Relaxed structures from a DFT study of these cases:
- an O vacancy with added 2 H near the interface of amorphous Al2O3 on amorphous InGaZn4O7
- an O vacancy near the interface of amorphous Al2O3 on amorphous InGaZn4O7

They can include metastable forms and reference structures, such as a clean host or a free molecule. Learned potentials proposed many of the starting structures, and made any amorphous part.

A periodic cell (Al52Ga11H2In11O154Zn44), relaxed in r2SCAN:
274
Lattice="11 0 0 0 11 0 0 0 25.5228" pbc="T T T"
Zn 3.679 4.402 0.025
O 5.65 3.957 0.112
O 8.53 7.638 0.162
Zn 0.558 1.203 0.295
Zn 5.049 8.689 0.348
Ga 6.635 0.438 0.545
Al 0.221 4.496 0.519
Zn 2.236 7.05 0.461
Zn 10.47 7.889 0.496
O 7.022 9.674 0.562
In 7.23 5.772 0.789
O 3.169 8.884 0.754
O 2.934 5.557 1.385
O 5.839 7.258 1.413
Zn 8.64 2.159 1.548
O 3.975 1.844 1.644
O 10.448 1.491 1.855
O 7.807 3.893 1.97
O 6.868 1.291 2.148
O 0.886 7.573 2.069
In 7.733 8.409 2.137
O 0.051 4.417 2.226
In 5.717 3.136 2.317
Zn 4.38 6.496 2.441
O 8.348 6.451 2.545
Zn 2.402 8.94 2.667
Zn 1.444 5.742 2.754
O 1.712 10.722 2.753
O 9.566 9.277 2.945
Zn 10.78 10.818 2.86
Ga 3.077 0.948 3.034
Zn 0.354 2.675 3.276
O 4.879 4.85 3.306
Zn 10.595 7.723 3.633
O 3.769 7.913 3.646
In 8.91 4.759 3.65
O 6.971 9.574 3.656
O 2.205 2.397 3.828
O 4.409 10.958 3.811
Zn 6.325 0.596 3.907
O 5.522 2.489 4.403
Zn 5.28 8.939 4.464
O 2.01 5.472 4.561
Ga 8.655 9.986 4.614
O 10.171 3.303 4.729
O 10.3 0.122 4.795
In 3.445 3.805 4.759
Zn 5.768 5.739 4.82
O 9.972 6.289 4.945
O 0.975 8.401 4.908
Zn 2.644 7.31 5.165
O 7.581 5.002 5.31
O 7.702 0.419 5.376
Zn 0.93 10.306 5.492
O 6.365 7.388 5.559
Zn 4.314 0.546 5.686
In 0.368 4.784 5.792
O 8.955 8.618 5.805
Zn 9.447 1.589 5.903
Ga 8.144 6.851 5.9
O 4.714 4.669 6.118
O 2.478 0.241 6.211
In 6.486 3.24 6.215
O 5.073 9.77 6.22
O 1.92 3.575 6.678
In 10.758 7.913 6.674
O 3.325 7.735 6.901
Zn 6.662 10.812 6.933
O 5.419 1.463 7.043
Zn 1.579 1.669 7.053
O 8.224 2.443 7.176
Zn 5.417 8.15 7.256
Zn 2.936 9.618 7.41
O 0.622 6.151 7.466
O 0.797 9.518 7.461
O 10.752 1.478 7.584
O 8.784 6.874 7.726
Zn 4.722 5.125 7.997
O 6.276 4.024 8.258
Zn 2.385 6.793 8.265
O 6.781 9.603 8.435
Zn 9.744 2.873 8.527
Ga 2.023 3.849 8.541
Zn 4.275 1.204 8.579
O 5.647 6.756 8.556
Zn 0.071 10.858 8.656
Zn 7.038 2.331 8.807
O 2.619 2.14 8.95
Zn 7.337 5.615 8.857
Zn 10.291 5.707 8.963
O 3.898 10.32 8.957
In 8.383 8.496 9.143
O 3.167 5.127 9.174
O 0.447 3.995 9.447
O 8.833 4.471 9.353
O 9.551 10.132 9.718
O 5.72 1.396 9.948
O 2.396 7.729 9.895
O 8.619 2.04 10.087
Zn 5.725 10.228 10.075
O 10.463 7.148 10.262
O 1.188 10.969 10.272
O 7.56 7.082 10.44
Zn 5.557 7.292 10.405
In 2.872 9.619 10.699
Ga 8.592 0.371 10.831
In 2.161 1.706 10.996
Ga 8.464 3.682 11.101
Ga 1.099 7.267 11.077
Zn 3.494 5.128 11.208
O 4.79 8.848 11.266
Ga 5.448 2.477 11.389
O 6.641 3.903 11.352
Zn 0.445 4.395 11.392
Zn 10.815 9.985 11.412
O 7.197 10.371 11.355
O 3.76 3.214 11.648
Zn 9.012 6.949 11.731
O 3.486 0.324 11.836
O 9.641 4.943 11.847
O 4.959 6.145 11.954
O 1.724 5.776 12.079
O 1.206 8.813 12.075
O 9.788 0.4 12.225
O 0.743 2.653 12.191
Zn 6.5 5.311 12.749
O 9.405 8.623 12.696
O 8.468 2.645 12.887
Zn 4.735 7.84 12.976
Zn 7.756 9.579 13.008
O 5.651 1.604 13.124
Ga 10.189 1.975 13.138
Al 4.128 0.547 13.428
O 8.017 6.218 13.617
Zn 0.028 8.594 13.708
Zn 9.694 5.292 13.786
Zn 4.26 3.305 13.909
O 3.019 7.531 13.897
Al 2.009 6.077 14.014
Ga 7.098 2.429 14.084
O 6.334 8.309 14.109
Zn 1.568 2.674 14.163
O 3.203 1.674 14.318
O 6.149 4.068 14.3
O 2.677 4.427 14.269
O 0.244 6.674 14.263
O 4.225 9.989 14.331
O 10.542 3.73 14.38
O 0.185 1.265 14.47
O 7.211 10.623 14.597
Al 7.58 7.313 14.947
Al 2.863 8.93 14.94
O 1.244 9.638 14.871
Al 5.785 9.755 15.227
Al 0.366 0.006 15.591
O 7.782 1.885 15.733
Al 8.136 0.184 15.947
O 9.018 7.816 15.876
Al 5.859 4.749 16.012
O 4.344 5.698 16
O 9.711 10.409 15.958
O 4.552 3.253 16.13
Al 10.725 3.752 16.095
O 1.852 6.03 16.055
Al 0.204 6.696 16.08
Al 2.968 4.404 16.151
O 6.858 6.343 16.224
O 1.453 3.266 16.335
O 5.287 0.163 16.546
O 10.074 5.407 16.546
O 3.185 8.427 16.593
O 6.351 8.917 16.686
O 7.35 4.131 16.949
Al 9.722 8.961 16.979
O 0.853 0.536 17.123
Al 4.77 1.786 17.062
O 0.32 8.187 17.089
O 9.809 2.826 17.218
Al 8.443 5.445 17.387
Al 3.452 6.504 17.356
Al 7.901 2.511 17.487
Al 1.54 2.01 17.609
O 7.73 0.054 17.708
Al 6.372 7.491 17.765
Al 1.919 8.666 17.823
O 3.082 4.705 17.945
O 3.233 1.56 17.961
Al 6.063 10.273 17.955
O 6.122 2.31 18.16
O 4.978 6.599 18.407
O 7.756 6.661 18.512
O 2.397 7.203 18.624
O 9.482 9.461 18.678
O 2.218 10.036 18.851
Al 10.104 3.118 19.028
O 9.141 4.627 19.001
O 8.728 1.942 19.124
O 0.966 2.907 19.056
O 5.976 8.845 19.062
Al 8.926 0.166 19.221
O 5.08 0.147 19.325
Al 3.324 0.352 19.256
Al 2.58 4.223 19.523
Al 5.73 3.081 19.67
O 6.426 4.689 19.948
O 1.146 5.297 20.045
Al 8.143 5.692 20.004
Al 5.176 5.93 20.023
O 3.948 3.067 20.108
Al 9.994 8.535 20.081
O 10.691 0.312 20.243
O 0.724 8.424 20.18
Al 2.009 6.99 20.329
O 9.311 7.024 20.444
Al 1.185 10.16 20.429
Al 5.038 8.631 20.547
O 7.764 10.806 20.55
O 3.58 5.542 20.623
Al 6.111 0.336 20.844
O 2.464 0.407 20.81
O 3.317 8.302 20.98
O 5.951 2.071 21.119
O 10.277 3.143 21.144
O 5.852 7.135 21.154
Al 0.657 4.36 21.4
O 9.56 9.236 21.648
O 5.322 9.964 21.642
Al 10.748 1.393 21.681
Al 4.317 2.598 21.84
O 8.326 5.432 21.823
O 2.232 3.745 22.015
O 1.846 6.6 22.134
Al 9.029 7.152 22.188
Al 8.385 10.443 22.224
Al 9.168 4.066 22.41
O 0.933 10.107 22.382
Al 3.312 5.309 22.507
Al 2.363 0.303 22.611
O 9.26 1.088 22.553
O 3.993 1.119 22.767
O 4.794 4.06 22.787
Al 2.991 8.023 22.758
O 1.088 1.659 22.864
O 10.778 4.81 22.891
O 6.842 0.311 22.986
Al 5.992 7.197 23.05
O 7.66 7.889 22.951
O 4.23 6.779 23.158
O 10.44 7.46 23.226
O 7.766 3.328 23.335
Al 10.583 9.284 23.348
O 3.276 9.778 23.449
Al 5.09 10.518 23.371
Al 7.94 1.573 23.614
Al 0.808 6.333 23.656
Al 1.711 3.211 23.759
Al 6.183 4.216 23.911
O 8.93 9.911 23.902
O 2.24 5.04 24.082
O 5.781 8.824 24.059
O 6.609 5.878 24.166
O 1.932 7.803 24.234
Al 7.707 8.803 24.555
O 3.125 2.755 24.717
H 9.307 5.041 25.05
Al 2.094 9.547 24.965
O 5.054 0.338 25.076
O 0.447 3.082 25.095
O 0.275 9.491 25.069
H 9.017 4.356 25.192
O 2.173 0.342 25.253
O 7.989 1.464 25.324
O 0.205 6.076 25.382
Al 3.64 1.321 25.516

A periodic cell (Al52Ga11H2In11O154Zn44, charge +2), relaxed in r2SCAN:
274
Lattice="11 0 0 0 11 0 0 0 25.5228" pbc="T T T"
Al 3.612 1.343 0.026
Zn 3.534 4.412 0.048
O 8.504 7.692 0.127
O 5.502 3.941 0.175
Zn 0.692 1.495 0.358
Al 10.706 4.554 0.381
Zn 2.203 6.995 0.382
Zn 5.064 8.642 0.362
Ga 6.639 0.49 0.534
O 7.041 9.729 0.559
In 7.402 5.824 0.711
Zn 10.365 7.689 0.672
O 3.183 8.837 0.782
O 2.936 5.619 1.431
O 5.933 7.23 1.445
Zn 8.628 2.232 1.501
O 3.956 1.858 1.683
O 10.455 1.558 1.874
O 7.791 3.985 1.962
O 6.87 1.366 2.139
O 10.851 4.458 2.138
O 0.815 7.585 2.098
In 7.712 8.456 2.126
In 5.684 3.191 2.282
Zn 4.393 6.528 2.418
O 8.62 6.56 2.458
Zn 1.344 5.703 2.637
Zn 2.355 8.916 2.659
O 9.542 9.367 2.892
O 1.695 10.71 2.863
Zn 10.773 10.886 2.88
Ga 3.058 0.956 3.056
Zn 0.34 2.763 3.243
O 4.857 4.883 3.308
In 8.94 4.83 3.623
O 3.758 7.926 3.636
O 6.932 9.604 3.633
Zn 10.506 7.768 3.659
O 2.178 2.441 3.799
O 4.395 10.993 3.842
Zn 6.287 0.651 3.893
O 5.515 2.541 4.369
O 1.958 5.47 4.466
Zn 5.257 8.954 4.46
Ga 8.615 10.031 4.574
O 10.178 3.36 4.709
In 3.421 3.842 4.71
O 10.267 0.156 4.8
Zn 5.726 5.757 4.83
O 0.925 8.393 4.911
O 9.979 6.265 4.967
Zn 2.599 7.315 5.123
O 7.564 5.037 5.249
O 7.667 0.443 5.359
Zn 0.898 10.298 5.467
O 6.337 7.398 5.553
O 8.969 8.582 5.636
Zn 4.272 0.502 5.73
In 0.376 4.815 5.763
Zn 9.427 1.584 5.928
Ga 8.107 6.87 5.898
O 4.661 4.674 6.101
O 2.428 0.234 6.208
In 6.456 3.247 6.193
O 5.086 9.767 6.211
O 1.865 3.589 6.647
In 10.702 7.911 6.689
O 3.274 7.75 6.859
Zn 6.647 10.827 6.935
O 5.39 1.474 7.017
Zn 1.564 1.668 7.068
O 8.206 2.48 7.144
Zn 5.386 8.183 7.276
O 0.595 6.141 7.436
O 0.725 9.532 7.442
Zn 2.834 9.601 7.452
O 10.726 1.501 7.571
O 8.809 6.973 7.69
Zn 4.696 5.13 7.99
O 6.258 4.045 8.211
Zn 2.369 6.792 8.236
O 6.777 9.604 8.419
Zn 9.734 2.882 8.544
Ga 1.997 3.857 8.522
O 5.622 6.763 8.535
Zn 4.266 1.208 8.585
Zn 0.054 10.884 8.662
Zn 7.028 2.372 8.805
O 2.589 2.14 8.886
Zn 7.295 5.623 8.896
O 3.87 10.323 8.928
Zn 10.265 5.723 8.974
O 3.132 5.144 9.134
In 8.368 8.531 9.217
O 8.804 4.488 9.321
O 0.413 4.009 9.408
O 9.539 10.173 9.698
O 2.329 7.782 9.824
O 5.723 1.403 9.927
O 8.596 2.061 10.069
Zn 5.707 10.237 10.072
O 10.42 7.188 10.225
O 1.182 10.995 10.256
O 7.536 7.064 10.424
Zn 5.527 7.288 10.396
In 2.857 9.629 10.702
Ga 8.574 0.395 10.83
In 2.163 1.72 10.983
Ga 1.066 7.297 11.04
Ga 8.444 3.695 11.107
Zn 3.47 5.125 11.231
O 4.772 8.85 11.239
O 6.618 3.927 11.311
O 7.214 10.323 11.31
Ga 5.429 2.492 11.376
Zn 0.433 4.411 11.378
Zn 10.806 10.026 11.43
O 3.726 3.206 11.515
Zn 8.985 6.955 11.747
O 3.508 0.336 11.8
O 9.628 4.961 11.818
O 4.945 6.15 11.936
O 1.704 5.802 12.022
O 1.2 8.833 12.044
O 9.772 0.44 12.21
O 0.736 2.677 12.155
O 9.411 8.653 12.643
Zn 6.478 5.315 12.75
O 8.456 2.665 12.864
Zn 4.739 7.851 12.975
Zn 7.755 9.586 13.014
O 5.656 1.629 13.102
Ga 10.189 2.011 13.138
Al 4.139 0.549 13.404
O 8.01 6.237 13.59
Zn 0.016 8.593 13.692
Zn 9.679 5.294 13.779
O 3.012 7.545 13.861
Zn 4.306 3.289 14.012
Al 2.007 6.09 14.004
Ga 7.113 2.437 14.092
Zn 1.586 2.695 14.136
O 6.34 8.318 14.093
O 2.718 4.448 14.213
O 0.227 6.674 14.222
O 3.213 1.682 14.28
O 6.177 4.083 14.305
O 4.229 9.992 14.308
O 0.222 1.261 14.411
O 10.517 3.726 14.367
O 7.21 10.631 14.59
O 1.238 9.63 14.838
Al 7.578 7.316 14.947
Al 2.861 8.934 14.922
Al 5.782 9.759 15.226
Al 0.374 0.012 15.55
O 7.792 1.893 15.742
O 9.035 7.842 15.83
O 9.718 10.437 15.946
Al 8.13 0.188 15.952
Al 5.885 4.771 16.028
O 4.358 5.715 15.995
O 1.838 6.032 15.993
Al 0.192 6.709 16.048
O 4.579 3.263 16.132
Al 10.739 3.77 16.086
Al 2.967 4.447 16.126
O 6.871 6.355 16.23
O 1.482 3.277 16.251
O 5.311 0.169 16.527
O 10.08 5.42 16.545
O 3.191 8.431 16.573
O 6.323 8.893 16.684
Al 9.732 8.977 16.948
O 7.365 4.138 16.96
O 0.904 0.538 17.065
Al 4.818 1.793 17.07
O 0.325 8.191 17.068
O 9.845 2.846 17.221
Al 8.482 5.415 17.446
Al 3.492 6.514 17.376
Al 1.596 2.016 17.517
Al 7.945 2.531 17.503
O 7.722 0.011 17.704
Al 6.399 7.473 17.784
Al 1.923 8.668 17.797
O 3.269 1.56 17.929
O 3.074 4.738 17.919
Al 6.057 10.246 17.937
O 6.145 2.32 18.194
O 5.002 6.584 18.429
O 7.758 6.62 18.552
O 2.415 7.22 18.62
O 9.48 9.442 18.657
O 2.196 10.039 18.834
O 1.074 2.948 18.933
O 9.145 4.587 19.026
O 8.768 1.904 19.086
Al 10.167 3.09 19.063
O 5.993 8.841 19.082
Al 8.92 0.142 19.209
Al 3.301 0.355 19.224
O 5.057 0.127 19.29
Al 2.499 4.187 19.456
Al 5.721 3.098 19.696
O 6.428 4.694 20.033
Al 9.999 8.49 20.029
O 3.926 3.108 20.112
O 1.134 5.311 20.056
Al 8.158 5.623 20.07
Al 5.171 5.942 20.061
O 0.72 8.409 20.182
O 10.68 0.254 20.277
Al 2.023 6.974 20.324
O 9.323 6.983 20.439
Al 1.183 10.145 20.406
O 3.561 5.588 20.649
Al 5.036 8.66 20.563
O 7.751 10.822 20.556
Al 6.085 0.342 20.77
O 2.459 0.409 20.797
O 10.471 3.06 20.94
O 3.309 8.348 20.992
O 5.898 2.054 21.14
O 5.827 7.162 21.197
Al 0.564 4.361 21.382
Al 10.723 1.45 21.645
O 9.508 9.188 21.622
O 5.311 10.016 21.655
Al 4.264 2.62 21.84
O 2.163 3.78 22.049
O 8.31 5.527 21.965
Al 8.976 7.265 22.144
O 1.824 6.65 22.151
Al 8.391 10.497 22.22
O 0.968 10.037 22.394
O 9.232 1.134 22.536
Al 3.265 5.339 22.505
Al 2.343 0.326 22.581
O 3.943 1.169 22.82
O 4.705 4.068 22.836
Al 2.956 8.071 22.751
O 1.054 1.625 22.901
O 10.759 4.795 22.942
O 7.616 7.955 22.974
O 6.868 0.293 23.084
Al 5.955 7.229 23.073
Al 8.978 4.509 23.161
O 4.19 6.824 23.204
O 10.398 7.439 23.218
Al 10.581 9.223 23.211
Al 5.092 10.573 23.384
O 7.61 3.376 23.488
O 3.276 9.836 23.498
Al 7.931 1.626 23.612
Al 0.791 6.351 23.645
Al 1.609 3.259 23.742
O 9.022 9.921 23.897
Al 6.035 4.221 24.003
O 2.229 5.098 24.099
O 5.754 8.86 24.096
O 6.577 5.874 24.207
O 1.86 7.905 24.239
Al 7.698 8.888 24.532
O 2.922 2.745 24.828
H 9.119 4.739 25.049
Al 2.17 9.575 24.996
O 5.044 0.4 25.102
O 0.293 3.165 25.051
O 0.234 9.444 25.112
O 8.053 1.45 25.331
O 2.132 0.319 25.447
O 0.24 6.118 25.397
H 10.644 10.153 25.404

A periodic cell (Al52Ga11H2In11O154Zn44, charge +2), relaxed in r2SCAN:
274
Lattice="11 0 0 0 11 0 0 0 25.5228" pbc="T T T"
Al 3.647 1.403 0.144
Zn 3.855 4.387 0.186
H 9.074 4.547 0.172
O 8.628 7.726 0.203
Zn 0.593 1.413 0.297
Zn 2.256 6.934 0.32
Zn 5.082 8.617 0.433
Al 10.735 4.583 0.478
Ga 6.623 0.421 0.603
Zn 10.518 7.871 0.601
O 6.986 9.653 0.659
O 5.646 4.12 0.801
O 3.205 8.869 0.775
In 7.37 5.375 0.913
O 5.96 7.12 1.315
O 3.021 5.622 1.421
Zn 8.639 2.084 1.648
O 3.93 1.853 1.799
O 10.497 1.492 1.902
O 0.904 7.55 2.097
In 7.754 8.262 2.13
O 6.836 1.221 2.218
O 10.986 4.45 2.227
O 7.852 3.655 2.415
Zn 4.537 6.407 2.433
O 8.409 6.322 2.539
In 5.702 3.078 2.594
Zn 1.475 5.667 2.652
Zn 2.45 8.85 2.661
Zn 10.783 10.781 2.826
O 9.592 9.219 2.959
O 1.718 10.612 3.032
Ga 3.064 0.898 3.151
Zn 0.388 2.742 3.261
O 4.866 4.865 3.541
O 3.846 7.843 3.632
Zn 10.661 7.695 3.664
O 7.011 9.404 3.687
In 8.968 4.745 3.794
O 4.441 10.877 3.811
Zn 6.357 0.363 3.869
O 2.191 2.379 3.911
O 2.002 5.452 4.516
Zn 5.276 8.886 4.516
O 5.344 2.398 4.601
Ga 8.705 9.921 4.606
O 10.326 0.093 4.791
O 10.274 3.321 4.81
In 3.424 3.809 4.845
O 1.027 8.353 4.932
Zn 5.74 5.765 5.008
O 10.002 6.282 4.995
Zn 2.697 7.261 5.132
O 7.709 0.345 5.337
Zn 1.076 10.312 5.325
O 7.599 5.013 5.429
Zn 4.439 0.637 5.675
O 6.412 7.397 5.669
In 0.423 4.83 5.799
O 9.017 8.598 5.837
Zn 9.492 1.527 5.907
Ga 8.183 6.856 5.994
O 2.573 0.3 6.146
O 4.691 4.625 6.25
O 5.06 9.778 6.239
In 6.488 3.243 6.282
O 1.915 3.588 6.683
In 10.829 7.967 6.708
O 3.377 7.705 6.866
Zn 6.711 10.756 6.926
Zn 1.6 1.654 7
O 8.26 2.412 7.134
O 5.542 1.422 7.154
Zn 5.461 8.162 7.322
Zn 3.034 9.632 7.318
O 0.907 9.566 7.405
O 0.659 6.166 7.457
O 10.793 1.489 7.569
O 8.857 6.899 7.784
Zn 4.758 5.07 8.119
Zn 2.453 6.797 8.248
O 6.319 3.981 8.326
O 6.809 9.532 8.41
Zn 9.754 2.859 8.504
Ga 2.041 3.831 8.544
Zn 4.29 1.169 8.6
O 5.67 6.724 8.589
Zn 0.153 10.859 8.618
Zn 7.042 2.238 8.781
O 2.647 2.127 8.925
Zn 7.359 5.599 8.906
O 3.93 10.286 8.938
Zn 10.308 5.717 8.96
O 3.155 5.119 9.195
In 8.412 8.498 9.233
O 8.867 4.454 9.323
O 0.455 3.991 9.414
O 9.624 10.135 9.655
O 2.412 7.728 9.871
O 5.738 1.345 9.979
O 8.628 2.02 10.045
Zn 5.741 10.205 10.052
O 10.479 7.16 10.247
O 1.226 10.974 10.252
Zn 5.581 7.284 10.423
O 7.581 7.039 10.463
In 2.898 9.61 10.679
Ga 8.644 0.351 10.772
In 2.189 1.7 10.983
Ga 8.477 3.665 11.066
Ga 1.119 7.269 11.054
Zn 3.494 5.123 11.225
O 7.305 10.236 11.222
O 6.658 3.903 11.335
O 4.814 8.847 11.263
Ga 5.464 2.482 11.369
Zn 0.469 4.389 11.361
Zn 10.862 9.998 11.393
O 3.771 3.205 11.63
Zn 9.048 6.915 11.739
O 3.494 0.314 11.832
O 9.665 4.92 11.809
O 4.969 6.129 11.951
O 1.243 8.815 12.049
O 1.734 5.775 12.051
O 9.8 0.391 12.196
O 0.767 2.652 12.162
Zn 6.516 5.306 12.733
O 9.45 8.605 12.662
O 8.486 2.636 12.831
Zn 7.82 9.574 12.945
Zn 4.752 7.823 12.96
O 5.667 1.606 13.094
Ga 10.21 1.976 13.102
Al 4.154 0.55 13.412
O 8.049 6.184 13.585
Zn 9.721 5.249 13.748
Zn 0.065 8.579 13.675
Zn 4.27 3.311 13.895
O 3.038 7.531 13.871
Ga 7.112 2.451 14.028
Al 2.01 6.084 13.997
Zn 1.591 2.66 14.144
O 6.398 8.286 14.053
O 2.676 4.425 14.239
O 0.24 6.647 14.201
O 3.24 1.665 14.334
O 6.149 4.068 14.291
O 4.283 9.98 14.303
O 0.216 1.24 14.414
O 10.539 3.685 14.362
O 7.256 10.667 14.496
O 1.28 9.626 14.832
Al 7.648 7.289 14.91
Al 2.899 8.937 14.901
Al 5.879 9.728 15.115
Al 0.4 10.987 15.537
O 7.807 1.931 15.666
Al 8.227 0.245 15.814
O 9.148 7.745 15.793
O 4.354 5.715 15.928
O 9.739 10.379 15.873
Al 5.857 4.74 16.007
O 1.834 6.078 16.006
Al 0.131 6.719 16.021
O 4.545 3.259 16.147
Al 10.72 3.73 16.078
Al 2.969 4.435 16.108
O 6.928 6.32 16.205
O 1.466 3.272 16.304
O 5.31 0.137 16.534
O 10.071 5.372 16.535
O 3.193 8.459 16.57
O 6.626 8.946 16.55
Al 9.715 8.957 16.922
Al 4.734 1.757 17.029
O 7.299 4.088 17.02
O 0.86 0.528 17.073
O 0.313 8.201 17.069
O 9.813 2.792 17.207
Al 3.432 6.583 17.256
Al 8.44 5.403 17.384
Al 7.883 2.43 17.494
O 7.829 0.207 17.608
Al 1.542 2.003 17.557
Al 6.447 7.536 17.686
Al 1.896 8.703 17.777
Al 6.268 10.297 17.766
O 3.088 4.791 17.881
O 3.226 1.505 17.964
O 6.058 2.186 18.191
O 4.974 6.74 18.252
O 7.818 6.703 18.5
O 2.388 7.255 18.602
O 9.352 9.397 18.62
O 5.998 8.982 18.871
O 2.091 10.043 18.875
O 0.99 2.94 18.992
Al 10.109 3.113 19.009
O 9.13 4.62 19.009
O 8.721 1.98 19.151
Al 8.915 0.197 19.251
Al 3.161 0.379 19.332
Al 2.527 4.264 19.405
Al 5.642 3.155 19.589
O 6.283 4.803 19.795
O 4.8 10.94 19.774
Al 5.098 6.122 19.882
O 3.865 3.141 20.024
Al 8.04 5.627 19.985
Al 9.825 8.351 19.966
O 1.161 5.29 20.068
O 10.561 0.265 20.229
O 0.564 8.37 20.196
Al 1.988 7.025 20.305
Al 4.896 9.02 20.284
Al 1.021 10.111 20.405
O 7.646 10.94 20.519
O 3.556 5.7 20.581
O 9.226 6.835 20.646
O 2.18 0.498 20.816
O 5.765 7.413 20.878
O 3.214 8.542 20.943
Al 6.04 0.469 21.063
O 5.908 2.246 21.09
O 10.413 3.07 21.173
Al 0.767 4.302 21.417
O 9.23 9.144 21.452
O 7.963 5.031 21.729
Al 10.857 1.255 21.764
Al 4.211 2.769 21.785
O 5.487 9.75 21.841
O 2.37 3.759 22.078
O 1.876 6.719 22.125
Al 8.358 10.52 22.138
Al 9.008 7.531 22.249
Al 9.306 4.025 22.319
O 0.702 10.281 22.41
Al 3.411 5.48 22.48
Al 2.346 0.398 22.598
O 9.328 1.009 22.603
O 4.04 1.149 22.593
O 4.926 4.259 22.576
Al 5.817 7.981 22.597
Al 2.935 8.173 22.719
O 10.797 4.94 22.785
O 6.812 0.462 22.929
Al 6.686 4.429 22.878
O 1.152 1.738 23
O 4.328 7.042 23.068
O 7.503 7.694 23.084
O 8.018 3.256 23.318
O 10.445 7.64 23.252
O 3.196 9.941 23.467
Al 5.059 10.659 23.47
Al 0.791 6.428 23.616
Al 10.597 9.411 23.594
Al 8.039 1.554 23.694
O 8.834 9.847 23.812
Al 1.822 3.355 23.878
O 2.381 5.184 24.052
O 5.778 9.038 24.147
O 1.914 7.944 24.217
O 6.709 5.481 24.3
H 5.877 5.959 24.409
Al 7.657 8.773 24.648
O 3.261 2.821 24.752
O 5.059 0.493 25.107
O 0.5 3.247 25.132
Al 2.115 9.631 25.078
O 0.288 9.604 25.224
O 0.268 6.124 25.349
O 8.039 1.377 25.399
O 2.194 0.412 25.471
